Relaxed surfaces of AsS (P21/c)

Miller indices refer to the conventional cell with roughly a = 7.2 Å, b = 10.0 Å, c = 13.0 Å, beta = 120.6°. A slab's termination, or an adsorbate's site, needn't be the most stable one. Unless it was free, the lattice is the bulk crystal's, which may come from another functional.

A (100) slab (32 As and 32 S atoms), relaxed in r2SCAN+rVV10:
64
Lattice="9.9625 0 0 0 12.9143 0 0 0 24.5958" pbc="T T F"
S 8.489 3.276 6.868
S 6.454 9.733 6.868
S 6.715 6.16 7.053
S 8.229 12.617 7.053
As 6.386 3.953 7.362
As 8.558 10.41 7.362
As 6.247 0.304 7.907
As 8.697 6.761 7.907
As 1.491 1.233 8.078
As 3.49 7.69 8.078
As 9.778 4.482 8.169
S 3.313 5.433 8.244
As 5.166 10.939 8.169
S 1.668 11.89 8.244
S 3.431 2.014 8.916
S 1.55 8.472 8.916
S 6.525 3.658 9.596
S 8.419 10.115 9.596
S 6.571 0.238 10.152
As 0.115 1.133 10.182
S 8.373 6.696 10.152
As 4.867 7.591 10.182
As 8.505 4.43 10.34
As 6.439 10.888 10.34
As 3.749 5.328 10.477
As 1.232 11.786 10.477
As 3.483 1.71 11.152
As 1.499 8.167 11.152
S 1.335 2.374 11.529
S 1.826 5.961 11.453
S 3.646 8.831 11.529
S 3.155 12.418 11.453
S 6.808 2.459 13.142
S 6.317 6.046 13.067
S 8.136 8.916 13.142
S 8.627 12.503 13.067
As 6.48 0.253 13.444
As 8.464 6.71 13.444
As 8.73 3.092 14.119
As 6.214 9.549 14.119
As 3.524 3.99 14.256
As 1.457 10.447 14.256
As 9.848 0.83 14.414
S 3.392 1.724 14.444
As 5.096 7.287 14.414
S 1.59 8.182 14.444
S 1.544 4.762 15
S 3.437 11.219 15
S 8.412 6.406 15.68
S 6.531 12.863 15.68
S 8.295 2.987 16.352
As 4.796 3.938 16.427
S 6.649 9.445 16.352
As 0.185 10.395 16.427
As 8.471 0.73 16.518
As 6.472 7.187 16.518
As 3.716 1.659 16.689
As 1.265 8.116 16.689
As 1.405 4.468 17.234
As 3.577 10.925 17.234
S 1.733 2.26 17.543
S 3.248 8.717 17.543
S 3.508 5.144 17.727
S 1.473 11.601 17.727

A (10-2) slab (32 As and 32 S atoms), relaxed in r2SCAN+rVV10:
64
Lattice="9.9625 0 0 0 13.5011 0 0 0 24.3715" pbc="T T F"
S 3.304 1.957 6.928
S 1.677 8.707 6.928
As 1.351 0.928 7.354
As 3.63 7.679 7.354
S 1.262 4.549 7.618
S 3.72 11.299 7.618
As 6.051 0.361 8.057
As 3.398 3.9 8.06
As 8.893 7.112 8.057
As 1.583 10.65 8.06
S 6.927 6.041 8.21
S 8.017 12.791 8.21
As 0.025 2.857 8.281
As 4.957 9.608 8.281
S 6.477 2.412 8.961
S 8.467 9.162 8.961
S 1.524 0.204 9.493
S 3.457 6.955 9.493
S 3.105 3.336 10.217
S 1.876 10.087 10.217
As 9.904 6.522 10.296
As 5.04 13.272 10.296
As 6.494 5.506 10.358
As 8.45 12.256 10.358
As 1.157 2.245 10.457
As 3.824 8.995 10.457
S 8.611 4.842 10.891
S 6.333 11.593 10.891
As 6.401 1.733 11.124
As 8.542 8.483 11.124
S 8.37 0.702 11.499
S 6.574 7.452 11.499
S 3.389 6.049 12.873
S 1.593 12.799 12.873
As 1.42 5.018 13.248
As 3.561 11.768 13.248
S 3.63 1.908 13.48
S 1.351 8.659 13.48
As 6.139 4.506 13.915
As 8.805 11.256 13.915
As 1.513 1.245 14.013
As 3.469 7.995 14.013
As 4.923 0.229 14.076
As 0.058 6.979 14.076
S 8.087 3.414 14.154
S 6.857 10.165 14.154
S 6.506 6.546 14.879
S 8.438 13.297 14.879
S 1.496 4.339 15.411
S 3.486 11.089 15.411
As 5.006 3.893 16.091
As 9.938 10.644 16.091
S 1.945 0.71 16.162
S 3.036 7.46 16.162
As 8.379 2.851 16.312
As 1.07 6.389 16.315
As 6.565 9.601 16.312
As 3.911 13.14 16.315
S 6.243 2.202 16.753
S 8.701 8.953 16.753
As 6.332 5.822 17.018
As 8.611 12.573 17.018
S 8.285 4.794 17.443
S 6.658 11.545 17.443

A (10-1) slab (32 As and 32 S atoms), relaxed in r2SCAN+rVV10:
64
Lattice="9.9625 0 0 0 11.1135 0 0 0 28.4075" pbc="T T F"
S 8.132 1.861 6.891
As 1.43 3.776 6.983
S 3.362 4.906 7.193
As 6.139 2.806 7.289
As 8.552 0.264 8.429
S 1.638 1.996 8.367
S 6.463 10.501 8.479
As 0.081 4.848 8.816
As 5.146 1.095 8.869
S 6.502 4.081 9.133
As 3.433 5.91 9.203
S 1.28 6.651 9.192
As 1.254 3.159 10.294
S 8.434 1.316 10.424
S 6.843 7.573 10.5
As 6.451 2.36 10.619
As 3.528 9.488 10.578
S 3.169 4.255 10.705
S 1.571 10.58 10.817
As 8.788 8.603 10.935
As 6.484 5.936 12
S 3.393 7.733 12.011
S 8.617 5.136 12.07
As 4.889 10.637 12.36
As 9.864 6.906 12.471
As 1.502 0.489 12.827
S 3.638 1.29 12.757
S 8.37 9.809 12.821
As 3.813 8.935 13.9
S 6.538 6.955 14.012
S 8.099 2.191 14.076
As 1.467 4.108 14.153
As 8.495 8.051 14.254
S 1.864 9.969 14.331
S 3.424 5.204 14.395
As 6.15 3.225 14.508
As 8.46 0.557 15.58
S 1.592 2.35 15.586
S 6.324 10.87 15.65
As 0.099 5.253 15.936
As 5.073 1.523 16.047
S 1.346 7.024 16.337
S 6.569 4.426 16.396
As 3.479 6.224 16.407
As 1.174 3.557 17.472
S 8.392 1.579 17.59
S 6.794 7.905 17.703
As 6.434 2.672 17.83
As 3.512 9.8 17.789
S 3.12 4.587 17.907
S 1.528 10.844 17.983
As 8.708 9 18.114
S 8.683 5.508 19.216
As 6.53 6.249 19.204
S 3.46 8.078 19.274
As 4.816 11.064 19.538
As 9.881 7.312 19.592
S 3.5 1.659 19.929
As 1.411 0.782 19.979
S 8.324 10.164 20.04
As 3.823 9.354 21.119
S 6.601 7.254 21.214
As 8.533 8.383 21.425
S 1.831 10.299 21.517

A (001) slab (16 As and 16 S atoms), relaxed in r2SCAN+rVV10 with the first 14 atoms held:
32
Lattice="7.1427 0 0 0 9.9625 0 0 0 26.5917" pbc="T T F"
As 4.241 1.445 11.305
S 0.86 3.142 11.587
S 6.483 6.573 11.559
As 6.091 0.099 12.362
S 4.514 3.41 12.381
S 2.202 8.602 12.49
As 6.575 3.495 13.293
As 2.195 6.467 13.298
S 6.568 1.361 14.102
S 4.256 6.553 14.211
As 2.679 9.864 14.229
S 2.287 3.389 15.033
S 0.768 6.82 15.004
As 4.529 8.517 15.287
S 5.215 6.417 6.983
As 5.429 8.52 7.777
S 0.371 8.314 8.606
As 5.701 5.143 8.696
S 5.592 1.599 9.484
S 4.072 8.296 9.564
As 0.558 6.338 9.654
As 0.394 1.181 10.587
As 4.454 6.321 10.551
As 4.316 3.642 16.041
As 1.233 8.782 16.005
As 1.07 3.625 16.938
S 4.698 1.667 17.027
S 3.178 8.363 17.108
As 3.069 4.82 17.896
S 1.257 1.649 17.986
As 3.341 1.442 18.815
S 3.556 3.545 19.609

A (110) slab (32 As and 32 S atoms), relaxed in r2SCAN+rVV10:
64
Lattice="12.2585 0 0 3.8458 12.3284 0 0 0 24.7609" pbc="T T F"
As 11.337 1.765 6.897
S 14.481 11.94 6.927
S 13.062 8.697 7.694
S 13.856 5.182 7.934
As 2.521 7.261 7.903
As 9.128 2.297 7.967
S 6.177 8.277 8.523
As 13.015 12.197 8.645
S 12.702 1.991 8.668
S 5.396 4.709 8.789
As 4.301 2.754 8.928
As 4.861 9.973 8.974
As 6.573 11.81 9.315
As 11.902 8.747 9.618
S 8.428 10.585 9.598
S 6.036 1.503 9.717
S 9.791 3.294 9.803
S 11.282 6.62 9.976
As 7.863 8.443 10.029
As 13.104 5.307 10.075
As 2.639 7.063 10.408
S 10.396 0.006 10.519
As 11.489 1.976 10.57
As 6.712 4.976 10.594
S 3.153 2.856 10.864
S 13.684 8.791 11.028
S 5.684 12.019 11.395
As 6.767 2.608 11.475
As 4.814 9.915 11.487
S 6.572 8.562 11.876
As 10.973 11.32 12.194
S 5.254 5.388 12.29
S 10.307 9.166 12.471
As 4.588 3.234 12.567
S 8.989 5.992 12.885
As 10.747 4.639 13.274
As 8.794 11.946 13.286
S 9.877 2.535 13.366
S 1.877 5.764 13.733
S 12.408 11.698 13.897
As 0.226 0.249 14.191
S 1.319 2.219 14.241
As 8.849 9.578 14.167
As 12.922 7.491 14.353
As 7.697 6.111 14.732
As 14.716 9.247 14.686
S 4.279 7.934 14.785
S 5.679 0.722 15.044
S 5.77 11.26 14.958
As 3.659 5.807 15.143
S 7.133 3.969 15.163
As 8.988 2.744 15.446
As 10.7 4.581 15.787
As 11.26 11.8 15.833
S 10.165 9.845 15.972
S 11.272 0.235 16.093
As 2.546 2.357 16.115
S 9.384 6.277 16.238
S 13.964 9.372 16.827
As 6.433 12.257 16.794
As 13.04 7.293 16.858
S 2.499 5.857 17.067
S 1.08 2.614 17.834
As 0.378 0.461 17.864

A (11-2) slab (48 As and 48 S atoms), relaxed in r2SCAN+rVV10:
96
Lattice="12.2585 0 0 -4.478 12.7368 0 0 0 29.9203" pbc="T T F"
As 2.553 5.581 6.922
S 1.417 11.025 7.476
S 1.574 7.394 7.877
S 4.483 5.252 7.993
As 2.643 12.724 8.263
As 0.988 4.252 8.376
S 5.583 1.62 8.691
S 9.366 2.472 8.711
As 7.046 7.774 8.936
As 4.876 9.044 9.11
As 0.212 10.112 9.137
S 5.638 11.105 9.167
S 2.4 3.004 9.484
As 8.087 4.077 9.63
S 8.512 9.362 9.558
As 0.927 6.34 9.785
S -1.021 11.783 10.003
As 11.089 1.992 10.076
As 4.077 4.429 10.061
S 9.801 5.398 10.343
As 4.829 0.714 10.634
As 7.408 11.03 10.596
S 1.858 10.136 10.707
As 2.553 12.224 10.736
S 6.434 6.765 10.869
S 2.765 5.997 11.031
As -1.183 4.05 11.532
S 7.483 3.261 11.634
As 5.005 8.415 11.552
S 10.171 0.911 11.847
As -1.484 8.538 11.992
S 6.358 10.032 12.321
S 1.593 1.295 12.513
As 9.323 2.777 12.842
S -2.274 10.408 13.019
S 0.374 8.029 13.152
As 2.909 2.922 13.339
As 9.042 7.275 13.342
S 5.142 5.399 13.781
S 1.448 4.558 13.951
As 2.951 10.676 14.052
As 0.779 11.953 14.129
As 0.463 0.291 14.178
S 6.005 1.284 14.239
S -1.924 5.922 14.503
As 3.884 7.009 14.74
S 4.386 12.286 14.718
As -3.181 9.33 14.802
As 6.889 4.903 15.118
S -0.678 1.947 15.202
As -0.176 7.224 15.18
S 5.631 8.311 15.417
S 2.181 0.212 15.682
As 7.723 1.205 15.742
As 2.928 2.28 15.791
As 0.756 3.557 15.868
S 2.26 9.675 15.969
S -1.434 8.834 16.139
As 6.924 6.958 16.578
As 0.799 11.311 16.582
S 3.334 6.204 16.768
S 5.981 3.825 16.901
As 6.643 11.456 17.079
S 6.593 0.201 17.407
S 9.608 4.201 17.6
As 5.192 5.695 17.928
S 10.273 0.585 18.073
S -3.776 10.972 18.286
As -1.298 5.818 18.368
As 4.891 10.183 18.388
S 0.943 8.236 18.89
S 9.532 7.468 19.051
As 1.154 2.009 19.185
S 1.849 4.097 19.214
As 3.356 0.782 19.287
As 8.558 3.203 19.324
S 6.165 8.835 19.577
As 4.877 12.241 19.844
S 4.728 2.45 19.918
As -0.369 9.803 19.859
As 2.781 7.893 20.135
As 7.879 10.156 20.29
S 7.454 4.871 20.363
S 1.307 11.228 20.436
S 10.328 3.128 20.754
As 3.496 4.121 20.784
As -1.168 5.189 20.811
As 8.92 6.459 20.984
S 6.6 11.761 21.209
S -1.876 12.613 21.229
As 2.719 9.981 21.544
As 1.065 1.509 21.657
S -0.776 8.981 21.928
S 2.134 6.839 22.044
S 2.29 3.208 22.444
As 1.154 8.652 22.998

A (101) slab (48 As and 48 S atoms), relaxed in r2SCAN+rVV10 with the first 62 atoms held:
96
Lattice="9.9625 0 0 0 17.6659 0 0 0 31.3413" pbc="T T F"
As 8.778 16.764 11.31
S 6.342 2.188 11.428
As 0.099 10.694 11.528
S 6.553 13.283 11.813
As 3.536 17.523 11.787
As 8.476 2.702 12.052
S 3.142 8.72 12.126
S 8.124 4.884 12.483
As 3.495 10.902 12.557
S 1.571 0.321 12.796
As 8.517 13.746 12.822
As 5.08 2.91 13.081
S 1.361 11.415 13.181
As 3.797 14.506 13.3
S 8.371 15.939 13.394
S 1.592 3.72 13.459
As 6.166 5.152 13.554
S 8.602 8.243 13.672
As 4.882 16.749 13.772
As 1.445 5.912 14.031
S 8.391 1.671 14.057
As 6.467 8.756 14.296
S 1.839 14.774 14.37
S 6.82 10.939 14.727
As 1.486 16.957 14.801
S 3.41 6.376 15.04
As 6.426 2.135 15.066
As 9.864 8.964 15.325
S 3.621 17.47 15.425
As 1.184 2.895 15.544
S 6.573 4.327 15.638
S 3.389 9.774 15.703
As 8.778 11.207 15.798
S 6.342 14.298 15.916
As 0.099 5.137 16.016
S 6.553 7.726 16.301
As 3.536 11.967 16.275
As 8.476 14.811 16.54
S 3.142 3.163 16.615
As 3.495 5.345 17.045
S 8.124 16.993 16.971
As 8.517 8.19 17.31
S 1.571 12.43 17.284
As 5.08 15.019 17.569
S 1.361 5.859 17.669
As 3.797 8.949 17.788
S 8.371 10.382 17.882
S 1.592 15.829 17.947
As 6.166 17.262 18.042
S 8.602 2.686 18.16
As 4.882 11.192 18.26
As 1.445 0.356 18.519
S 8.391 13.781 18.545
As 6.467 3.2 18.785
S 1.839 9.218 18.859
S 6.82 5.382 19.215
As 1.486 11.4 19.289
S 3.41 0.819 19.528
As 6.426 14.244 19.554
As 9.864 3.408 19.813
S 3.621 11.914 19.913
As 1.184 15.004 20.032
S 6.415 7.803 6.873
As 8.513 8.204 7.609
S 8.252 10.396 8.066
As 5.13 8.54 8.483
S 1.59 9.239 8.982
As 6.274 10.722 9.056
S 8.583 13.823 9.166
As 1.452 11.438 9.53
S 8.325 7.171 9.6
As 6.467 14.317 9.811
S 6.815 16.497 10.257
As 6.341 7.686 10.516
S 3.406 11.915 10.543
As 9.843 14.509 10.824
As 1.174 8.446 11.073
S 6.532 9.86 11.148
S 3.397 15.336 11.212
S 6.566 16.432 20.129
S 3.431 4.241 20.193
As 8.789 5.656 20.269
As 0.119 17.258 20.518
S 6.557 2.187 20.798
As 3.622 6.416 20.825
S 3.147 15.27 21.084
As 3.495 17.45 21.53
S 1.637 6.931 21.742
As 8.511 2.664 21.811
S 1.379 0.279 22.175
As 3.689 3.38 22.285
S 8.372 4.862 22.36
As 4.833 5.562 22.858
S 1.711 3.706 23.275
As 1.45 5.898 23.733
S 3.547 6.299 24.468

A (011) slab (32 As and 32 S atoms), relaxed in r2SCAN+rVV10:
64
Lattice="7.1427 0 0 -0.5425 14.9154 0 0 0 28.7578" pbc="T T F"
S 1.278 11.733 6.811
S 3.688 9.13 7.298
S 0.183 8.369 7.47
As 3.177 11.211 7.957
As 1.729 0.204 8.113
As -0.124 10.506 8.108
As 2.206 7.679 8.153
S 3.227 14.488 8.806
S 1.709 2.222 9.168
S 4.984 6.266 9.178
S -0.258 14.066 9.473
As -0.188 5.258 9.681
As 1.64 10.696 9.899
As 5.542 3.222 10.139
S 2.113 8.575 10.243
As 3.679 4.893 10.427
As 4.011 0.07 10.987
S 4.962 11.429 11.102
As 2.162 1.753 11.271
As 5.428 9.293 11.347
As 0.17 14.624 11.614
S 0.318 5.88 11.775
S 2.113 13.538 12.093
S 6.058 2.8 12.23
S 4.003 5.47 12.579
As 0.138 9.423 13.048
As 6.075 4.855 13.228
As 4.954 12.274 13.223
As 3.982 8.722 13.347
S -0.136 11.537 13.797
S 3.526 10.78 14.121
S 1.746 3.543 14.382
S 5.939 8.159 14.375
S 4.159 0.922 14.637
S 0.679 0.165 14.961
As 3.704 2.98 15.411
As 1.61 6.847 15.53
As 2.189 14.343 15.535
As 0.405 2.278 15.71
S 3.682 6.232 16.178
S 1.627 8.902 16.528
S 5.029 13.079 16.665
S 0.225 5.822 16.982
As -0.17 11.994 17.144
As 2.257 2.409 17.41
As 5.523 9.949 17.487
S 2.723 0.273 17.656
As 3.674 11.631 17.77
As 4.006 6.809 18.331
S 5.572 3.127 18.515
As 2.143 8.48 18.619
As 6.045 1.006 18.859
As 0.731 6.444 19.077
S 0.258 12.551 19.285
S 2.701 5.436 19.579
S 5.976 9.48 19.59
S 3.916 12.129 19.952
As 0.666 1.196 20.65
As 5.479 4.023 20.605
As 5.956 11.498 20.645
As 4.508 0.491 20.801
S 0.359 3.333 21.288
S 3.998 2.572 21.46
S 5.865 14.885 21.947

A (012) slab (48 As and 48 S atoms), relaxed in r2SCAN+rVV10 with the first 38 atoms held:
96
Lattice="7.1427 0 0 -0.5425 22.8084 0 0 0 28.6901" pbc="T T F"
As 0.147 17.754 11.288
S 5.045 9.248 11.789
S 4.96 14.635 11.879
S 2.183 11.474 11.963
S 2.098 16.861 12.053
As 1.652 2.947 12.646
As -0.147 8.356 12.554
S 1.202 22.223 12.663
As 5.437 12.687 12.784
S 1.66 5.206 12.979
As 3.698 8.233 13.309
S 3.714 2.578 13.485
As 5.548 6.543 13.578
As 4.952 16.107 13.624
S 3.618 19.844 13.747
As 3.153 22.042 13.825
S 0.225 2.425 14.308
S 0.129 19.224 14.311
As -0.144 21.464 14.327
S 0.317 9.579 14.382
As 0.144 13.348 14.363
S -0.129 15.588 14.38
As 3.989 12.77 14.865
S 3.525 14.968 14.943
As 2.137 5.461 15.112
As 2.19 18.706 15.066
S 3.972 9.426 15.205
As 3.987 3.771 15.381
S 6.026 6.798 15.711
As 1.706 22.126 15.906
As 6.033 9.057 16.044
S 5.941 12.589 16.027
As 0.689 3.648 16.136
S 5.045 17.952 16.637
S 5.502 0.53 16.728
S 2.183 20.177 16.811
S 2.641 2.755 16.902
As -0.147 17.059 17.402
S 4.902 0.31 6.833
S 4.708 5.971 7.094
As 6.34 22.323 7.608
S 1.248 13.455 7.758
As 1.139 17.07 7.809
As 5.183 4.014 7.95
S 1.13 19.323 8.141
As 3.086 22.261 8.504
S 3.19 16.697 8.643
As 4.935 7.412 8.823
As 4.947 20.58 8.774
S 3.681 11.127 8.946
As 3.173 13.311 8.97
S 0.3 0.811 9.349
As 0.049 4.571 9.362
S -0.124 6.807 9.446
S 0.19 10.446 9.417
As -0.12 12.677 9.392
S -0.301 16.535 9.446
As 3.938 4.131 10.146
As 2.233 9.988 10.233
S 3.991 0.726 10.325
S 3.577 6.336 10.27
As 1.6 19.568 10.278
As 3.449 17.877 10.541
S 5.512 20.91 10.868
As 1.678 13.393 11.011
As 6.082 0.375 11.1
S 5.974 3.824 11.13
S 1.712 8.18 17.56
As 1.603 11.629 17.59
As 5.465 21.42 17.679
S 1.631 13.903 17.822
As 3.694 16.935 18.149
S 4.109 5.668 18.42
S 3.694 11.277 18.365
As 5.543 15.244 18.412
As 5.452 2.016 18.457
As 3.747 7.873 18.544
S 0.666 5.197 19.244
S 0.301 18.277 19.244
S 0.352 1.558 19.273
As 0.493 7.433 19.328
S 0.242 11.193 19.341
As 0.12 22.135 19.298
S 4.004 0.877 19.744
As 3.97 21.501 19.72
As 2.75 4.592 19.867
As 2.196 14.232 19.916
S 3.953 18.115 20.047
As 4.056 12.552 20.186
S 6.012 15.49 20.55
As 2.502 7.99 20.74
As 6.004 17.743 20.881
S 5.894 21.357 20.932
As 0.803 12.49 21.082
S 2.977 6.033 21.596
S 2.784 11.694 21.857

A (11-1) slab (32 As and 32 S atoms), relaxed in r2SCAN+rVV10 with the first 34 atoms held:
64
Lattice="11.1135 0 0 0.3487 12.2535 0 0 0 29.1692" pbc="T T F"
As 8.633 5.283 11.227
As 3.178 3.025 12.142
S 5.168 6.09 12.052
S 9.83 6.717 12.53
S 6.987 8.902 12.458
As 5.835 0.509 12.598
As 3.25 9.484 12.606
S 10.555 2.977 12.74
As 6.929 5.292 13.105
As 1.546 11.258 13.22
S 2.227 7.65 13.409
S 4.201 1.674 13.619
S 10.9 10.005 13.636
As 9.467 1.251 13.705
As 8.075 7.433 13.781
As 0.453 4.219 14.328
S 4.447 10.256 14.384
S 7.712 2.205 14.785
As 0.593 8.242 14.841
As 4.084 5.028 15.388
S 1.26 2.456 15.533
S 7.958 10.787 15.55
As 2.693 11.21 15.464
S 9.932 4.811 15.76
As 10.613 1.203 15.949
As 5.231 7.168 16.064
S 1.605 9.484 16.429
As 8.909 2.977 16.563
S 2.33 5.744 16.639
As 6.324 11.952 16.571
S 5.172 3.559 16.711
As 8.982 9.436 17.027
S 6.991 6.371 17.117
As 3.527 7.178 17.942
S 10.618 11.084 6.908
As 9.383 9.435 7.795
As 0.581 12.162 8.549
S 7.644 10.45 8.843
As 3.792 0.911 9.564
S 1.205 10.335 9.749
S 7.593 6.622 9.753
S 9.721 0.644 9.909
As 10.431 9.259 10.073
As 4.914 3.034 10.306
As 8.857 11.157 10.637
S 2.005 1.689 10.717
As 5.971 7.802 10.775
S 5.145 11.678 10.919
S 6.671 2.218 11.328
S 5.488 10.243 17.841
S 7.015 0.783 18.25
As 6.188 4.659 18.394
As 3.302 1.304 18.532
S 10.154 10.772 18.452
As 7.246 9.427 18.863
As 1.729 3.202 19.097
S 2.438 11.817 19.26
S 10.955 2.126 19.42
S 4.567 5.839 19.416
As 8.367 11.55 19.605
S 4.516 2.011 20.326
As 0.465 0.299 20.62
As 2.776 3.026 21.375
S 1.542 1.377 22.262

A (023) slab (64 As and 64 S atoms), relaxed in r2SCAN+rVV10 with the first 58 atoms held:
128
Lattice="7.1427 0 0 -1.085 37.2308 0 0 0 27.8414" pbc="T T F"
S 1.117 26.69 10.977
S 3.171 24.019 11.137
S 4.417 36.183 11.115
S 3.525 13.5 11.226
As 6.033 7.495 11.547
As -0.144 20.021 11.461
S 2.641 1.136 11.577
As 5.006 27.938 11.745
As 3.156 29.649 11.699
As 2.19 17.19 11.834
As 4.895 34.133 11.759
S -0.317 23.761 11.933
S 5.941 11 11.991
S 1.744 6.373 12.881
S -0.225 30.844 12.938
As 5.495 0.184 13.037
As 1.706 20.471 13.112
As 1.594 26.666 13.126
As 3.444 24.955 13.172
As 1.652 9.878 13.324
S 5.045 16.237 13.294
As -0.398 34.583 13.41
S 4.16 3.873 13.646
S 3.429 30.585 13.734
S -0.671 36.802 13.718
S 2.183 18.421 13.756
As 3.447 33.945 13.832
S 1.66 12.074 13.948
As -0.147 15.252 13.936
As 0.147 24.735 13.905
S 5.483 27.914 13.894
As 3.696 6.043 14.009
S 0.671 3.186 14.123
S 3.714 9.403 14.107
S 4.96 21.567 14.085
S 2.983 36.114 14.196
As 0.398 5.404 14.431
S 2.098 23.75 14.548
As 5.49 30.11 14.518
As 5.548 13.322 14.716
As 3.698 15.033 14.669
As 5.437 19.517 14.729
As 2.733 2.573 14.805
S 0.225 9.144 14.904
S 5.398 33.615 14.961
S 0.317 16.227 15.908
S 1.202 28.987 15.851
As 4.952 22.798 16.007
As 2.248 5.854 16.083
As 3.987 10.338 16.142
As 2.137 12.05 16.096
S 5.587 1.621 16.264
As 1.11 32.492 16.294
As 0.144 19.967 16.381
S 3.618 26.488 16.616
S 2.726 3.805 16.727
S 3.972 15.968 16.705
S 6.026 13.297 16.864
S 0.75 35.592 6.83
S 4.866 8.027 7.29
As 1.687 1.904 7.382
S 3.166 33.147 7.812
S 1.66 4.092 8.016
As 6.857 7.162 7.963
S 4.867 13.526 8.124
S -0.339 32.413 8.102
As 2.643 35.31 8.067
S 3.737 1.436 8.167
As -0.656 34.628 8.328
As 3.602 6.938 8.826
As 5.346 11.497 8.786
S 0.251 1.14 8.931
As 5.48 5.257 8.859
As 1.683 31.867 8.907
S 0.251 8.199 9.876
S 1.203 20.972 9.899
As 4.943 14.77 10.014
As 1.095 35.152 10.065
As 3.987 2.347 10.209
As 2.129 4.048 10.167
S 4.495 30.784 10.268
As 0.1 11.94 10.38
As 1.118 24.495 10.366
S -0.135 14.15 10.678
S 3.636 18.484 10.701
S 3.953 7.949 10.808
S 1.575 33.133 10.798
As 0.689 2.105 10.918
As 3.965 11.337 10.904
S 6.037 5.282 10.98
As 3.15 20.648 11.036
As -0.695 29.861 10.974
S 0.137 17.799 11.145
S -0.137 22.189 16.697
As 3.993 19.34 16.805
As 0.396 0.652 16.924
As 0.695 10.126 16.867
As 3.178 28.65 16.938
S 1.106 34.706 16.861
S 5.568 6.855 17.044
S 3.189 32.039 17.033
S 3.507 21.504 17.14
S 0.135 25.838 17.164
As 6.025 15.493 17.475
As -0.1 28.047 17.461
As 4.241 0.41 17.633
S 2.647 9.204 17.573
As 5.014 35.94 17.674
As 6.048 4.836 17.776
As 2.2 25.218 17.828
S 5.94 19.016 17.942
S -0.251 31.789 17.965
S 0.834 1.617 18.911
As 5.46 8.12 18.935
As 3.541 33.05 19.016
As 1.663 34.731 18.982
As 1.797 28.49 19.055
As 0.656 5.36 19.514
S 4.491 1.321 19.674
S 0.339 7.575 19.739
S 2.276 26.462 19.718
As 4.5 4.678 19.774
S 5.483 35.896 19.826
As 0.286 32.826 19.879
S 3.977 6.841 20.029
As 6.541 0.852 20.46
S 2.277 31.961 20.552
S 6.393 4.396 21.011

A (010) slab (32 As and 32 S atoms), relaxed in r2SCAN+rVV10:
64
Lattice="7.1427 0 0 -0.5425 11.1003 0 0 0 33.6072" pbc="T T F"
As 5.131 6.252 7.015
As 6.441 8.154 8.029
As 3.181 7.294 8.202
S 4.422 9.194 8.162
S 0.222 0.756 8.404
S 5.611 4.604 8.361
As 1.708 10.901 8.507
S 3.721 1.471 8.757
S 1.324 3.77 10.017
S -0.259 7.303 10.045
As -0.08 1.995 10.258
S 3.455 6.419 10.251
As 5.528 5.534 10.433
As 3.22 2.651 10.602
S 1.61 10.261 10.687
As 1.682 1.021 11.77
As 4.917 10.064 11.872
As 3.447 8.344 13.003
S 4.987 0.753 13.068
As 1.144 5.492 13.243
As -0.401 9.047 13.284
S 3.2 4.575 13.37
S 5.383 7.239 13.48
S 6.875 3.775 13.602
S 2.963 9.413 14.918
As 4.944 0.016 15.227
S 6.457 10.188 15.21
S 2.137 1.721 15.277
As 3.464 3.56 15.369
S 1.121 6.344 15.361
As 0.169 2.821 15.593
As 1.587 4.634 16.66
As 5.013 6.467 16.947
As 6.431 8.279 18.014
S 5.479 4.756 18.247
As 3.136 7.54 18.238
S 4.463 9.379 18.33
S 0.143 0.913 18.397
As 1.656 11.084 18.38
S 3.637 1.687 18.689
S -0.275 7.325 20.005
S 1.217 3.862 20.127
S 3.4 6.525 20.237
As 7.001 2.054 20.323
As 5.456 5.608 20.364
S 1.613 10.347 20.539
As 3.153 2.757 20.604
As 1.683 1.037 21.735
As 4.919 10.08 21.838
S 4.99 0.84 22.92
As 3.381 8.45 23.006
As 1.072 5.566 23.174
As 6.68 9.105 23.349
S 3.146 4.682 23.356
S 6.859 3.798 23.562
S 5.276 7.33 23.59
S 2.879 9.63 24.85
As 4.892 0.199 25.101
S 0.989 6.496 25.247
S 6.378 10.344 25.203
S 2.178 1.907 25.445
As 3.419 3.806 25.405
As 0.159 2.946 25.579
As 1.469 4.848 26.592
